Relaxed surfaces of Al2TeO6 (P42/mnm)

Miller indices refer to the conventional cell with roughly a = 4.4 Å, c = 8.7 Å. A slab's termination, or an adsorbate's site, needn't be the most stable one. Unless it was free, the lattice is the bulk crystal's, which may come from another functional.

A (110) slab (12 Al, 36 O and 6 Te atoms), relaxed in r2SCAN:
54
Lattice="6.3004 0 0 0 8.7242 0 0 0 23.0327" pbc="T T F"
O 0 2.915 7.082
O 0 5.809 7.082
O 0 0 7.154
Al 0 1.42 8.153
O 1.96 1.494 8.227
O 4.341 1.494 8.227
Te 0 4.362 8.243
O 1.994 4.362 8.234
O 4.307 4.362 8.234
O 1.96 7.23 8.227
O 4.341 7.23 8.227
Al 0 7.304 8.153
Te 3.15 0 8.432
Al 3.15 2.956 8.479
Al 3.15 5.769 8.479
O 0 0 9.601
O 0 2.915 9.578
O 0 5.81 9.578
O 3.15 0 10.301
O 3.15 2.894 10.286
O 3.15 5.83 10.286
Te 0 0 11.516
O 1.264 1.481 11.516
Al 3.15 1.455 11.516
O 5.036 1.481 11.516
Al 0 2.912 11.516
O 1.245 4.362 11.516
Te 3.15 4.362 11.516
O 5.056 4.362 11.516
Al 0 5.812 11.516
O 1.264 7.243 11.516
O 5.036 7.243 11.516
Al 3.15 7.269 11.516
O 3.15 0 12.732
O 3.15 2.894 12.747
O 3.15 5.83 12.747
O 0 0 13.432
O 0 2.915 13.455
O 0 5.81 13.455
Te 3.15 0 14.601
Al 3.15 2.956 14.554
Al 3.15 5.769 14.554
O 1.96 1.494 14.806
O 4.341 1.494 14.806
Te 0 4.362 14.79
O 1.994 4.362 14.798
O 4.307 4.362 14.798
O 1.96 7.23 14.806
O 4.341 7.23 14.806
Al 0 1.42 14.88
Al 0 7.304 14.88
O 0 0 15.879
O 0 2.915 15.951
O 0 5.809 15.951

A (110) slab with OH added as an adsorbate (12 Al, 1 H, 37 O and 6 Te atoms, net moment 1 μB), relaxed in r2SCAN with the first 33 atoms held:
56
Lattice="6.3004 0 0 0 8.7242 0 0 0 23.0327" pbc="T T F"
O 0 2.915 5.832
O 0 5.809 5.832
O 0 0 5.904
Al 0 1.42 6.903
Al 0 7.304 6.903
O 1.96 1.494 6.977
O 4.341 1.494 6.977
Te 0 4.362 6.993
O 1.994 4.362 6.984
O 4.307 4.362 6.984
O 1.96 7.23 6.977
O 4.341 7.23 6.977
Te 3.15 0 7.182
Al 3.15 2.956 7.229
Al 3.15 5.769 7.229
O 0 2.915 8.328
O 0 5.81 8.328
O 0 0 8.351
O 3.15 2.894 9.036
O 3.15 5.83 9.036
O 3.15 0 9.051
Te 0 0 10.266
O 1.264 1.481 10.266
Al 3.15 1.455 10.266
O 5.036 1.481 10.266
Al 0 2.912 10.266
O 1.245 4.362 10.266
Te 3.15 4.362 10.266
O 5.056 4.362 10.266
Al 0 5.812 10.266
O 1.264 7.243 10.266
O 5.036 7.243 10.266
Al 3.15 7.269 10.266
O 3.147 0 11.514
O 3.146 2.901 11.48
O 3.146 5.823 11.48
O 0.01 0 12.185
O 0.012 2.935 12.175
O 0.012 5.79 12.175
Al 3.149 2.933 13.285
Al 3.149 5.791 13.285
Te 3.163 0 13.483
Al 0.008 1.497 13.463
O 1.934 1.488 13.505
O 4.376 1.508 13.454
Te 0.001 4.362 13.544
O 1.994 4.362 13.535
O 4.309 4.362 13.526
Al 0.008 7.227 13.462
O 1.934 7.236 13.505
O 4.376 7.216 13.454
O 6.188 0 14.601
O 6.299 2.894 14.669
O 6.299 5.83 14.669
O 3.187 0 15.394
H 4.109 8.721 15.696

A (110) slab (12 Al, 36 O and 6 Te atoms), relaxed in HSE06+D4 with the first 33 atoms held:
54
Lattice="6.3004 0 0 0 8.7242 0 0 0 23.0327" pbc="T T F"
O 0 2.915 5.832
O 0 5.809 5.832
O 0 0 5.904
Al 0 1.42 6.903
Al 0 7.304 6.903
O 1.96 1.494 6.977
O 4.341 1.494 6.977
Te 0 4.362 6.993
O 1.994 4.362 6.984
O 4.307 4.362 6.984
O 1.96 7.23 6.977
O 4.341 7.23 6.977
Te 3.15 0 7.182
Al 3.15 2.956 7.229
Al 3.15 5.769 7.229
O 0 2.915 8.328
O 0 5.81 8.328
O 0 0 8.351
O 3.15 2.894 9.036
O 3.15 5.83 9.036
O 3.15 0 9.051
Te 0 0 10.266
O 1.264 1.481 10.266
Al 3.15 1.455 10.266
O 5.036 1.481 10.266
Al 0 2.912 10.266
O 1.245 4.362 10.266
Te 3.15 4.362 10.266
O 5.056 4.362 10.266
Al 0 5.812 10.266
O 1.264 7.243 10.266
O 5.036 7.243 10.266
Al 3.15 7.269 10.266
O 3.15 0 11.461
O 3.15 2.897 11.485
O 3.15 5.827 11.485
O 0 0 12.16
O 0 2.921 12.19
O 0 5.803 12.19
Te 3.15 0 13.309
Al 3.15 2.956 13.285
Al 3.15 5.769 13.285
O 1.974 1.471 13.536
O 4.327 1.471 13.536
Te 0 4.362 13.504
O 1.991 4.362 13.519
O 4.309 4.362 13.519
O 1.974 7.253 13.536
O 4.327 7.253 13.536
Al 0 1.413 13.622
Al 0 7.311 13.622
O 0 0 14.605
O 0 2.922 14.661
O 0 5.802 14.661

A (110) slab with OH added as an adsorbate (12 Al, 1 H, 37 O and 6 Te atoms, net moment 1 μB), relaxed in HSE06+D4 with the first 33 atoms held:
56
Lattice="6.3004 0 0 0 8.7242 0 0 0 23.0327" pbc="T T F"
O 0 2.915 5.832
O 0 5.809 5.832
O 0 0 5.904
Al 0 1.42 6.903
Al 0 7.304 6.903
O 1.96 1.494 6.977
O 4.341 1.494 6.977
Te 0 4.362 6.993
O 1.994 4.362 6.984
O 4.307 4.362 6.984
O 1.96 7.23 6.977
O 4.341 7.23 6.977
Te 3.15 0 7.182
Al 3.15 2.956 7.229
Al 3.15 5.769 7.229
O 0 2.915 8.328
O 0 5.81 8.328
O 0 0 8.351
O 3.15 2.894 9.036
O 3.15 5.83 9.036
O 3.15 0 9.051
Te 0 0 10.266
O 1.264 1.481 10.266
Al 3.15 1.455 10.266
O 5.036 1.481 10.266
Al 0 2.912 10.266
O 1.245 4.362 10.266
Te 3.15 4.362 10.266
O 5.056 4.362 10.266
Al 0 5.812 10.266
O 1.264 7.243 10.266
O 5.036 7.243 10.266
Al 3.15 7.269 10.266
O 3.147 0 11.507
O 3.147 2.905 11.47
O 3.147 5.819 11.47
O 0.008 0 12.176
O 0.01 2.943 12.163
O 0.009 5.781 12.163
Al 3.151 2.933 13.263
Al 3.151 5.791 13.263
Te 3.158 0 13.448
Al 0.008 1.507 13.423
O 4.372 1.496 13.434
Al 0.008 7.217 13.422
O 4.372 7.228 13.435
O 1.936 1.481 13.471
Te 0.002 4.362 13.515
O 1.99 4.362 13.51
O 4.315 4.362 13.503
O 1.936 7.243 13.471
O 6.191 0 14.592
O 0 2.896 14.633
O 0 5.828 14.633
O 3.159 0 15.349
H 4.067 8.722 15.681
